Relaxed structures from a DFT study of these cases:
- bis(ethylcyclopentadienyl)ruthenium adsorbed on a full inhibitor layer of 1-hexyne (bound by BuCCH → C6H9* + ½ H2; 6.3 per nm²) on bare Ru(0001)
- the reaction Ru(EtCp)2 → C14H17Ru* + H* (by C-H scission; Ru(EtCp)2 = bis(ethylcyclopentadienyl)ruthenium) at a full inhibitor layer of 1-hexyne (bound by BuCCH → C6H9* + ½ H2; 6.3 per nm²) on bare Ru(0001)
- bis(ethylcyclopentadienyl)ruthenium adsorbed on a full inhibitor layer of 1-hexyne (bound by BuCCH → C6H9* + ½ H2; 6.3 per nm²), less one molecule per cell, on bare Ru(0001)
- the reaction Ru(EtCp)2 → C14H17Ru* + H* (by C-H scission; Ru(EtCp)2 = bis(ethylcyclopentadienyl)ruthenium) at a full inhibitor layer of 1-hexyne (bound by BuCCH → C6H9* + ½ H2; 6.3 per nm²), less one molecule per cell, on bare Ru(0001)

They can include metastable forms and reference structures, such as a clean host or a free molecule. Learned potentials proposed many of the starting structures, and made any amorphous part.

A slab (C68H99Ru101), relaxed in r2SCAN+rVV10 with the first 50 atoms held:
268
Lattice="13.485 0 0 -6.7425 11.6784 0 0 0 32.5" pbc="T T F"
Ru 0 1.557 6
Ru 2.697 1.557 6
Ru 5.394 1.557 6
Ru 8.091 1.557 6
Ru 10.788 1.557 6
Ru -1.349 3.893 6
Ru 1.348 3.893 6
Ru 4.045 3.893 6
Ru 6.742 3.893 6
Ru 9.439 3.893 6
Ru -2.697 6.229 6
Ru 0 6.229 6
Ru 2.697 6.229 6
Ru 5.394 6.229 6
Ru 8.091 6.229 6
Ru -4.046 8.564 6
Ru -1.349 8.564 6
Ru 1.348 8.564 6
Ru 4.045 8.564 6
Ru 6.742 8.564 6
Ru -5.394 10.9 6
Ru -2.697 10.9 6
Ru 0 10.9 6
Ru 2.697 10.9 6
Ru 5.394 10.9 6
Ru 1.348 0.779 8.126
Ru 4.045 0.779 8.126
Ru 6.742 0.779 8.126
Ru 9.439 0.779 8.126
Ru 12.136 0.779 8.126
Ru 0 3.114 8.126
Ru 2.697 3.114 8.126
Ru 5.394 3.114 8.126
Ru 8.091 3.114 8.126
Ru 10.788 3.114 8.126
Ru -1.349 5.45 8.126
Ru 1.348 5.45 8.126
Ru 4.045 5.45 8.126
Ru 6.742 5.45 8.126
Ru 9.439 5.45 8.126
Ru -2.697 7.786 8.126
Ru 0 7.786 8.126
Ru 2.697 7.786 8.126
Ru 5.394 7.786 8.126
Ru 8.091 7.786 8.126
Ru -4.046 10.121 8.126
Ru -1.349 10.121 8.126
Ru 1.348 10.121 8.126
Ru 4.045 10.121 8.126
Ru 6.742 10.121 8.126
Ru 5.402 1.548 10.224
Ru 2.7 1.565 10.222
Ru 8.083 1.551 10.225
Ru -1.34 3.9 10.221
Ru 1.353 3.888 10.231
Ru 4.042 3.905 10.223
Ru 9.44 3.904 10.221
Ru -2.685 6.227 10.228
Ru 2.7 6.227 10.221
Ru 5.402 6.227 10.222
Ru 8.08 6.227 10.22
Ru -4.044 8.575 10.224
Ru -1.34 8.559 10.226
Ru 1.337 8.565 10.228
Ru 4.053 8.57 10.206
Ru -5.403 10.899 10.23
Ru -2.7 10.905 10.223
Ru 2.697 10.904 10.23
Ru 5.403 10.899 10.202
Ru -0.002 1.561 10.26
Ru 10.797 1.556 10.252
Ru 6.749 3.932 10.271
Ru -0.002 6.249 10.284
Ru 6.747 8.6 10.273
Ru 0.008 10.924 10.285
Ru 4.054 0.727 12.321
Ru 9.408 0.714 12.336
Ru 0.087 3.067 12.346
Ru 2.654 3.111 12.281
Ru 5.365 3.141 12.321
Ru 8.131 3.109 12.342
Ru 10.752 3.068 12.313
Ru 1.419 5.414 12.292
Ru 4.041 5.377 12.333
Ru 9.403 5.412 12.307
Ru -2.686 7.718 12.316
Ru 2.701 7.736 12.295
Ru 5.357 7.798 12.34
Ru 8.123 7.783 12.334
Ru -4.073 10.068 12.344
Ru -1.388 10.118 12.347
Ru 4.079 10.085 12.301
Ru 1.394 0.821 12.351
Ru 12.117 0.893 12.448
Ru -1.373 5.419 12.387
Ru 1.389 10.085 12.384
Ru 6.734 0.666 12.585
Ru 6.763 5.353 12.609
Ru -0.008 7.66 12.56
Ru 6.739 10.027 12.601
C -1.338 3.897 13.618
C 5.249 1.826 13.677
C 8.24 1.77 13.728
C 5.215 6.475 13.719
C 1.506 8.678 13.749
C -1.516 8.783 13.712
C 5.228 11.125 13.699
C 8.258 6.484 13.755
C -5.215 11.193 13.758
C -1.295 2.571 14.01
C 8.252 0.485 14.142
C 5.149 0.564 14.138
C 5.191 5.199 14.147
C 1.565 7.358 14.06
C -1.547 7.497 14.125
C 8.36 5.219 14.18
C -5.216 9.912 14.167
C 5.125 9.875 14.166
H 2.691 5.92 15.104
H 0.979 5.639 15.161
C 1.732 6.436 15.226
H 9.674 4.017 15.269
H 12.791 1.108 15.436
C 12.194 2.024 15.412
C 8.683 4.466 15.425
H -4.391 8.378 15.354
H 3.783 8.834 15.372
C -5.177 9.134 15.438
C 4.878 0.076 15.515
H 8.011 3.609 15.518
H 4.124 3.992 15.505
C 5.077 4.533 15.474
H -2.552 6.233 15.491
C -1.675 6.888 15.481
H 7.384 8.552 15.507
C 4.803 9.226 15.467
H -2.165 10.704 15.5
H 0.736 10.756 15.52
H 2.467 10.863 15.51
C 1.56 11.475 15.464
H 11.165 1.711 15.635
H 5.847 3.758 15.555
H 5.426 8.34 15.616
H -0.826 6.227 15.676
H 2.824 0.683 15.807
H 3.968 1.995 15.846
H 5.798 0.135 16.106
C 3.814 0.964 16.176
H 0.269 3.179 16.347
H -1.313 3.944 16.403
H -2.675 8.555 16.409
H -0.939 8.662 16.444
H 7.466 1.518 16.457
C -0.8 2.979 16.495
H 6.014 6.174 16.51
H 4.327 11.079 16.472
C 8.259 0.779 16.632
H 9.183 6.228 16.596
C 1.685 7.094 16.601
C -1.772 7.959 16.567
H 9.196 1.349 16.654
C 8.693 5.26 16.734
C 5.165 5.497 16.655
H 4.281 6.143 16.674
H 2.563 7.735 16.714
H 0.817 7.755 16.674
C -4.988 9.96 16.707
C 4.891 10.161 16.674
H -5.616 10.857 16.665
H -3.959 10.322 16.757
H 5.927 10.478 16.822
H 7.672 5.483 17.044
H 10.474 4.48 17.642
H 0.756 5.446 17.615
H 2.499 5.383 17.627
C 3.869 0.93 17.694
H 9.104 3.4 17.715
C 1.65 6.07 17.727
C 9.394 4.451 17.822
H 3.296 9.275 17.796
H -0.554 1.405 17.941
C -1.042 2.386 17.88
H 6.189 4.11 17.935
H 7.165 8.743 17.872
C 4.356 9.508 17.943
C 8.031 0.104 17.978
H 1.746 1.199 17.995
H 4.809 1.387 18.028
H 11.369 2.19 17.992
H 2.661 2.701 18.003
C 5.301 4.755 17.98
C -1.771 7.399 17.98
H -4.638 8.29 18.019
C 8.177 9.157 17.962
H 0.29 11.325 17.981
H 4.45 4.074 18.105
H -0.938 6.699 18.095
H -2.678 6.811 18.141
H 4.854 8.543 18.1
H 1.997 10.959 18.102
H -2.84 11.573 18.053
C 2.686 1.652 18.319
H -0.748 9.071 18.904
H -2.503 9.2 18.938
H 7.48 1.927 19.014
C -0.565 3.269 19.025
H 0.514 3.432 18.976
H -1.05 4.249 18.995
C -1.672 8.498 19.029
H 4.065 11.366 19.022
C 8.161 1.08 19.139
H 6.24 6.379 19.071
C 1.667 6.717 19.105
H 9.175 1.487 19.194
C 9.089 4.899 19.243
C 5.397 5.69 19.177
H 2.573 7.31 19.247
H 0.819 7.392 19.232
C -5.203 9.982 19.238
C 4.512 10.382 19.18
H -5.857 10.856 19.191
H 4.49 6.288 19.277
H 2.719 1.626 19.41
H 9.274 5.968 19.385
H -4.191 10.359 19.398
H 5.564 10.535 19.424
H 8.041 4.716 19.495
H 1.624 5.971 19.9
H -0.789 2.817 19.995
H 9.702 4.357 19.967
H -1.681 8.096 20.045
H -1.013 11.411 19.989
H 7.931 0.615 20.1
H 5.535 5.14 20.112
H 8.002 9.399 20.119
H 4.031 9.931 20.051
H 5.609 2.41 20.354
H 2.97 3.996 20.542
C 5.134 0.249 20.725
C 5.072 1.664 20.923
H 1.744 3.207 21.532
C 2.613 3.868 21.567
H 8.847 2.318 21.74
C -2.495 11.314 21.662
H -2.675 10.255 21.763
H 2.288 4.842 21.938
C 4.153 1.935 21.987
H 6.874 3.84 22.006
H 8.393 4.733 22.163
H 1.786 11.395 22.348
C 3.643 0.673 22.436
C 3.714 3.284 22.455
H 4.57 3.965 22.469
C 7.768 3.965 22.619
Ru 5.804 0.724 22.738
C 8.52 2.645 22.731
C 7.874 0.143 23.095
H 2.924 0.538 23.231
H 9.434 2.799 23.319
C 7.733 1.542 23.369
H 3.36 3.209 23.487
H 7.454 4.33 23.598
H 0.172 10.019 24.018
C 0.282 11.091 23.981
C 6.785 1.666 24.437
C 6.35 0.357 24.812
H 6.454 2.59 24.885
H 5.639 0.124 25.589

A slab (C68H99Ru101), relaxed in r2SCAN+rVV10 with the first 50 atoms held:
268
Lattice="13.485 0 0 -6.7425 11.6784 0 0 0 32.5" pbc="T T F"
Ru 0 1.557 6
Ru 2.697 1.557 6
Ru 5.394 1.557 6
Ru 8.091 1.557 6
Ru 10.788 1.557 6
Ru -1.349 3.893 6
Ru 1.348 3.893 6
Ru 4.045 3.893 6
Ru 6.742 3.893 6
Ru 9.439 3.893 6
Ru -2.697 6.229 6
Ru 0 6.229 6
Ru 2.697 6.229 6
Ru 5.394 6.229 6
Ru 8.091 6.229 6
Ru -4.046 8.564 6
Ru -1.349 8.564 6
Ru 1.348 8.564 6
Ru 4.045 8.564 6
Ru 6.742 8.564 6
Ru -5.394 10.9 6
Ru -2.697 10.9 6
Ru 0 10.9 6
Ru 2.697 10.9 6
Ru 5.394 10.9 6
Ru 1.348 0.779 8.126
Ru 4.045 0.779 8.126
Ru 6.742 0.779 8.126
Ru 9.439 0.779 8.126
Ru 12.136 0.779 8.126
Ru 0 3.114 8.126
Ru 2.697 3.114 8.126
Ru 5.394 3.114 8.126
Ru 8.091 3.114 8.126
Ru 10.788 3.114 8.126
Ru -1.349 5.45 8.126
Ru 1.348 5.45 8.126
Ru 4.045 5.45 8.126
Ru 6.742 5.45 8.126
Ru 9.439 5.45 8.126
Ru -2.697 7.786 8.126
Ru 0 7.786 8.126
Ru 2.697 7.786 8.126
Ru 5.394 7.786 8.126
Ru 8.091 7.786 8.126
Ru -4.046 10.121 8.126
Ru -1.349 10.121 8.126
Ru 1.348 10.121 8.126
Ru 4.045 10.121 8.126
Ru 6.742 10.121 8.126
Ru 5.401 1.55 10.224
Ru 2.7 1.566 10.222
Ru 8.083 1.552 10.225
Ru -1.34 3.9 10.222
Ru 1.353 3.888 10.231
Ru 4.042 3.906 10.223
Ru 9.439 3.905 10.221
Ru -2.685 6.228 10.229
Ru 2.699 6.228 10.221
Ru 5.402 6.228 10.223
Ru 8.079 6.227 10.22
Ru -4.044 8.576 10.224
Ru -1.34 8.559 10.226
Ru 1.337 8.565 10.228
Ru 4.053 8.571 10.206
Ru -5.403 10.9 10.23
Ru -2.699 10.906 10.224
Ru 2.697 10.905 10.23
Ru 5.403 10.9 10.202
Ru -0.002 1.561 10.261
Ru 10.798 1.556 10.253
Ru 6.748 3.933 10.271
Ru -0.002 6.249 10.284
Ru 6.746 8.601 10.273
Ru 0.007 10.925 10.285
Ru 4.053 0.727 12.32
Ru 9.407 0.715 12.337
Ru 0.089 3.067 12.345
Ru 2.654 3.112 12.281
Ru 5.364 3.142 12.322
Ru 8.131 3.11 12.342
Ru 10.75 3.069 12.312
Ru 1.418 5.415 12.292
Ru 4.04 5.378 12.332
Ru 9.402 5.414 12.308
Ru -2.685 7.719 12.317
Ru 2.701 7.737 12.295
Ru 5.357 7.8 12.341
Ru 8.123 7.785 12.335
Ru -4.073 10.069 12.344
Ru -1.388 10.119 12.349
Ru 4.078 10.087 12.301
Ru 1.394 0.821 12.351
Ru -1.372 5.419 12.386
Ru 1.389 10.087 12.383
Ru 12.117 0.897 12.452
Ru 6.736 0.668 12.584
Ru 6.763 5.354 12.609
Ru -0.008 7.66 12.562
Ru 6.739 10.029 12.601
C -1.338 3.894 13.615
C 5.25 1.823 13.676
C 8.239 1.774 13.73
C 5.215 6.475 13.719
C 1.507 8.682 13.749
C -1.515 8.785 13.714
C 5.229 11.124 13.698
C 8.257 6.486 13.755
C -5.216 11.193 13.759
C -1.296 2.567 14.009
C 8.255 0.489 14.143
C 5.149 0.562 14.137
C 5.187 5.198 14.145
C 1.566 7.363 14.063
C -1.546 7.498 14.127
C 8.358 5.221 14.182
C -5.212 9.913 14.168
C 5.126 9.874 14.164
H 2.701 5.935 15.109
H 0.991 5.641 15.164
C 1.738 6.444 15.229
H 9.664 4.008 15.271
H 12.794 1.109 15.437
C 12.198 2.025 15.413
C 8.678 4.468 15.428
H -4.392 8.375 15.352
H 3.786 8.836 15.376
C -5.174 9.134 15.439
C 4.881 0.074 15.514
H 7.998 3.618 15.525
H 4.116 3.997 15.506
C 5.073 4.532 15.472
H -2.542 6.225 15.491
C -1.67 6.886 15.481
H 7.385 8.556 15.51
C 4.807 9.228 15.468
H -2.161 10.702 15.501
H 0.737 10.758 15.518
H 2.468 10.864 15.509
C 1.562 11.477 15.464
H 11.168 1.714 15.64
H 5.838 3.752 15.551
H 5.43 8.343 15.618
H -0.817 6.229 15.673
H 2.827 0.681 15.806
H 3.971 1.993 15.847
H 5.802 0.136 16.102
C 3.818 0.962 16.176
H 0.277 3.182 16.337
H -1.304 3.948 16.399
H -2.676 8.547 16.413
H -0.941 8.662 16.444
H 7.47 1.521 16.458
C -0.791 2.983 16.491
H 6.021 6.168 16.503
H 4.327 11.083 16.466
C 8.26 0.778 16.634
H 9.203 6.226 16.592
C 1.685 7.101 16.604
C -1.77 7.955 16.569
H 9.199 1.345 16.661
C 8.7 5.265 16.734
C 5.17 5.495 16.653
H 4.289 6.146 16.676
H 0.811 7.753 16.679
H 2.557 7.751 16.717
C -4.979 9.958 16.708
C 4.897 10.169 16.669
H -5.605 10.856 16.669
H -3.949 10.317 16.755
H 5.932 10.493 16.807
H 7.683 5.503 17.045
H 10.474 4.474 17.647
H 0.774 5.443 17.616
H 2.517 5.393 17.621
C 3.871 0.924 17.693
H 9.097 3.402 17.716
C 1.663 6.073 17.727
C 9.394 4.451 17.824
H 3.319 9.276 17.809
H -0.543 1.411 17.938
C -1.027 2.394 17.879
H 6.198 4.109 17.931
H 7.172 8.746 17.876
C 4.376 9.523 17.947
C 8.025 0.102 17.978
H 1.749 1.196 17.991
H 4.812 1.38 18.028
H 11.384 2.201 17.998
H 2.665 2.696 18.006
C 5.309 4.753 17.977
C -1.762 7.396 17.983
H -4.632 8.284 18.017
C 8.187 9.155 17.963
H 0.283 11.325 17.976
H 4.459 4.071 18.103
H -0.934 6.69 18.093
H 4.887 8.566 18.111
H 1.989 10.954 18.104
H -2.838 11.567 18.051
H -2.673 6.815 18.151
C 2.689 1.647 18.319
H -0.716 9.057 18.899
H -2.469 9.21 18.932
H 7.473 1.924 19.015
C -0.538 3.276 19.018
H 0.54 3.441 18.956
H -1.025 4.256 18.995
C -1.648 8.497 19.028
H 4.053 11.382 19.014
C 8.152 1.075 19.141
H 6.248 6.375 19.069
C 1.68 6.713 19.108
H 9.167 1.481 19.199
C 9.086 4.9 19.244
C 5.404 5.687 19.175
H 2.577 7.323 19.245
H 0.821 7.37 19.249
C -5.186 9.976 19.241
C 4.53 10.411 19.173
H -5.829 10.858 19.195
H 4.498 6.288 19.272
H 2.72 1.617 19.41
H 9.278 5.968 19.387
H -4.17 10.342 19.403
H 5.581 10.597 19.396
H 8.036 4.725 19.491
H 1.66 5.962 19.899
H -0.748 2.824 19.99
H 9.692 4.353 19.971
H -1.663 8.102 20.046
H -1.027 11.397 19.984
H 7.918 0.609 20.1
H 5.539 5.138 20.11
H 8.011 9.396 20.121
H 4.077 9.956 20.057
H 5.568 2.393 20.349
H 2.943 3.955 20.561
C 5.127 0.228 20.731
C 5.052 1.641 20.929
H 1.722 3.16 21.552
C 2.587 3.825 21.586
H 8.805 2.342 21.704
C -2.486 11.284 21.675
H -2.66 10.224 21.773
C 4.141 1.902 22.003
H 6.826 3.838 22.002
H 2.258 4.797 21.957
H 8.334 4.754 22.138
H 1.817 11.417 22.34
C 3.649 0.636 22.455
C 3.692 3.247 22.473
H 4.544 3.933 22.487
C 7.727 3.976 22.602
Ru 5.814 0.709 22.74
C 8.498 2.666 22.702
C 7.898 0.158 23.084
H 2.932 0.493 23.249
H 9.423 2.833 23.269
C 7.738 1.555 23.355
H 3.339 3.167 23.505
H 7.422 4.336 23.586
H 0.24 10.024 24.028
C 0.326 11.098 23.98
C 6.799 1.668 24.431
C 6.387 0.355 24.814
H 6.467 2.588 24.887
H 5.696 0.114 25.606

A slab (C68H99Ru101), relaxed in r2SCAN+rVV10 with the first 50 atoms held:
268
Lattice="13.485 0 0 -6.7425 11.6784 0 0 0 32.5" pbc="T T F"
Ru 0 1.557 6
Ru 2.697 1.557 6
Ru 5.394 1.557 6
Ru 8.091 1.557 6
Ru 10.788 1.557 6
Ru -1.349 3.893 6
Ru 1.348 3.893 6
Ru 4.045 3.893 6
Ru 6.742 3.893 6
Ru 9.439 3.893 6
Ru -2.697 6.229 6
Ru 0 6.229 6
Ru 2.697 6.229 6
Ru 5.394 6.229 6
Ru 8.091 6.229 6
Ru -4.046 8.564 6
Ru -1.349 8.564 6
Ru 1.348 8.564 6
Ru 4.045 8.564 6
Ru 6.742 8.564 6
Ru -5.394 10.9 6
Ru -2.697 10.9 6
Ru 0 10.9 6
Ru 2.697 10.9 6
Ru 5.394 10.9 6
Ru 1.348 0.779 8.126
Ru 4.045 0.779 8.126
Ru 6.742 0.779 8.126
Ru 9.439 0.779 8.126
Ru 12.136 0.779 8.126
Ru 0 3.114 8.126
Ru 2.697 3.114 8.126
Ru 5.394 3.114 8.126
Ru 8.091 3.114 8.126
Ru 10.788 3.114 8.126
Ru -1.349 5.45 8.126
Ru 1.348 5.45 8.126
Ru 4.045 5.45 8.126
Ru 6.742 5.45 8.126
Ru 9.439 5.45 8.126
Ru -2.697 7.786 8.126
Ru 0 7.786 8.126
Ru 2.697 7.786 8.126
Ru 5.394 7.786 8.126
Ru 8.091 7.786 8.126
Ru -4.046 10.121 8.126
Ru -1.349 10.121 8.126
Ru 1.348 10.121 8.126
Ru 4.045 10.121 8.126
Ru 6.742 10.121 8.126
Ru 0.011 1.566 10.223
Ru 2.705 1.569 10.249
Ru 5.402 1.558 10.233
Ru 8.083 1.552 10.218
Ru 10.786 1.563 10.22
Ru -1.34 3.893 10.22
Ru 9.439 3.9 10.21
Ru -2.688 6.228 10.206
Ru 2.706 6.218 10.24
Ru 5.394 6.218 10.227
Ru 8.079 6.224 10.214
Ru -4.041 8.571 10.217
Ru -1.335 8.555 10.216
Ru 1.343 8.556 10.226
Ru 4.039 8.574 10.208
Ru -5.4 10.897 10.215
Ru -2.697 10.902 10.224
Ru 2.703 10.905 10.213
Ru 5.402 10.892 10.218
Ru 1.367 3.876 10.254
Ru 4.041 3.893 10.255
Ru 6.734 3.928 10.28
Ru 0.013 6.252 10.283
Ru 6.754 8.598 10.258
Ru -0.003 10.925 10.268
Ru 4.117 0.707 12.34
Ru 9.416 0.725 12.308
Ru 12.118 0.85 12.337
Ru 0.012 3.061 12.32
Ru 8.128 3.125 12.323
Ru 10.785 3.061 12.311
Ru -1.373 5.431 12.33
Ru 1.411 5.418 12.305
Ru 9.414 5.404 12.292
Ru -2.674 7.719 12.295
Ru 2.695 7.733 12.331
Ru 5.365 7.812 12.298
Ru 8.131 7.78 12.329
Ru -4.073 10.059 12.318
Ru -1.384 10.079 12.339
Ru 1.388 10.121 12.327
Ru 4.065 10.072 12.321
Ru 1.325 0.758 12.366
Ru 5.373 3.104 12.378
Ru 4.047 5.384 12.37
Ru 2.644 3.137 12.473
Ru 6.733 0.667 12.585
Ru 6.739 5.351 12.604
Ru 0.006 7.651 12.584
Ru 6.747 10.018 12.583
H 2.695 1.499 13.243
C 8.254 1.793 13.696
C -1.333 4.009 13.65
C 8.254 6.447 13.716
C 5.209 6.561 13.703
C -1.513 8.714 13.73
C 1.51 8.812 13.707
C 5.214 11.191 13.676
C 5.307 1.782 13.791
C -5.297 11.107 13.764
C 8.277 0.51 14.105
C -1.401 2.733 14.072
C 8.312 5.16 14.111
C -1.541 7.42 14.111
C 5.213 9.938 14.145
C 5.199 0.508 14.19
C 5.214 5.337 14.236
C 1.555 7.541 14.152
C -5.128 9.841 14.166
C 2.228 3.319 14.659
H 1.143 3.241 14.775
H 2.49 4.358 14.874
H -2.658 6.057 15.244
H -2.768 10.851 15.217
H 9.454 3.87 15.303
H -0.96 5.776 15.3
C -1.7 6.579 15.333
H -3.92 8.578 15.313
H -1.104 10.442 15.255
H 2.641 1.34 15.447
H 11.255 1.328 15.397
C 12.062 2.067 15.408
H 7.752 3.623 15.444
C 8.505 4.413 15.377
H 7.888 8.187 15.391
C -4.911 9.038 15.401
H 2.488 10.842 15.408
C -1.777 11.295 15.364
C 1.627 11.516 15.419
H -0.502 1.481 15.517
H 2.607 6.332 15.516
C 1.706 6.954 15.516
H 4.316 8.626 15.521
C 5.143 9.34 15.497
H 3.97 2.451 15.643
H 0.765 10.859 15.554
C 2.883 2.378 15.697
C 5.144 4.885 15.655
H 0.885 6.26 15.725
H 6.035 8.732 15.665
H 4.245 4.29 15.797
H 5.966 4.197 15.873
H 9.344 1.46 16.434
H 11.102 3.721 16.417
H 5.945 6.735 16.446
H 7.61 1.527 16.503
H 4.218 6.626 16.542
H 2.691 8.621 16.477
H 0.961 8.715 16.51
H 4.083 10.943 16.488
H 5.809 11.126 16.5
C 8.456 0.835 16.565
C -1.582 3.002 16.608
C 8.48 5.278 16.628
H 7.576 5.884 16.643
H 9.31 5.99 16.607
C 1.794 8.014 16.622
C 5.013 10.384 16.608
H -0.665 3.586 16.741
C 5.131 6.039 16.668
C -1.621 7.306 16.663
H -0.723 7.921 16.699
H -2.458 8 16.747
C -5.024 9.776 16.731
C 5.067 0.127 16.802
H 7.517 10.321 16.779
H -4.236 10.53 16.808
H 5.944 0.761 16.943
H 4.206 0.737 17.079
C 2.353 2.644 17.093
H 2.407 4.861 17.247
H -2.449 9.934 17.503
H -0.716 9.999 17.469
H 10.723 1.575 17.692
C 2.073 3.921 17.655
H -2.481 5.655 17.738
H -0.749 5.67 17.737
C -1.603 10.589 17.722
H 1.72 0.618 17.78
H 9.413 3.737 17.759
C -1.623 6.325 17.828
H 7.744 8.052 17.782
H -4.015 8.2 17.791
C 8.463 0.122 17.906
C 1.711 1.687 17.936
C 11.618 2.177 17.86
H 7.687 3.743 17.896
C 8.558 4.407 17.869
C -4.933 8.785 17.888
H 0.904 11.075 17.911
H 12.426 1.452 17.955
C 1.788 7.41 18.022
H 4.248 9.009 18.049
H 5.977 9.107 18.006
C 5.075 9.72 17.972
H 2.632 11.205 17.993
H 6.133 4.895 18.146
C 5.242 5.521 18.094
H 0.941 6.725 18.104
H 2.678 6.788 18.154
H 4.41 4.843 18.311
C 1.143 3.778 18.728
C 0.922 2.372 18.911
H 7.381 1.616 19.003
H 6.137 7.29 18.996
C 8.308 1.047 19.099
C 1.715 8.432 19.149
H 0.829 9.064 19.055
H 5.925 11.333 19.146
H 9.124 1.766 19.174
C 11.458 2.937 19.173
H 10.513 3.469 19.232
C 8.662 5.188 19.169
H 9.55 5.82 19.182
C 5.318 6.591 19.175
C -1.632 6.995 19.193
H 4.4 7.178 19.237
H 2.58 9.097 19.158
C 5.073 10.65 19.177
C -1.615 10.935 19.195
H 4.173 11.264 19.232
H -1.242 3.675 19.316
H 0.69 4.585 19.286
H 7.8 5.841 19.312
H -2.521 7.619 19.325
H -0.764 7.642 19.325
C -4.979 9.42 19.268
H 7.579 9.971 19.426
H -4.154 10.121 19.405
H -2.508 11.517 19.424
Ru 2.853 2.841 19.529
H -0.753 11.545 19.468
H 0.267 1.915 19.636
H -1.612 10.04 19.823
H 8.265 0.489 20.039
H 11.487 2.247 20.022
H 6.341 4.186 19.98
H 8.718 4.522 20.032
H -1.626 6.258 20.001
H 1.668 7.936 20.122
H -4.906 8.662 20.053
H 5.142 10.076 20.105
H 5.484 6.144 20.156
H 6.7 2.599 20.617
C 6.14 3.514 20.811
C 4.689 3.18 20.906
H 4.764 0.97 21.029
C 4.178 1.87 21.1
C 3.614 4.094 21.141
H 3.673 5.171 21.105
C 2.813 1.95 21.495
C 2.462 3.338 21.539
H 2.167 1.119 21.736
H 1.5 3.742 21.821
C 6.637 4.143 22.116
H 7.708 4.349 22.074
H 6.121 5.083 22.318
H 6.451 3.476 22.96
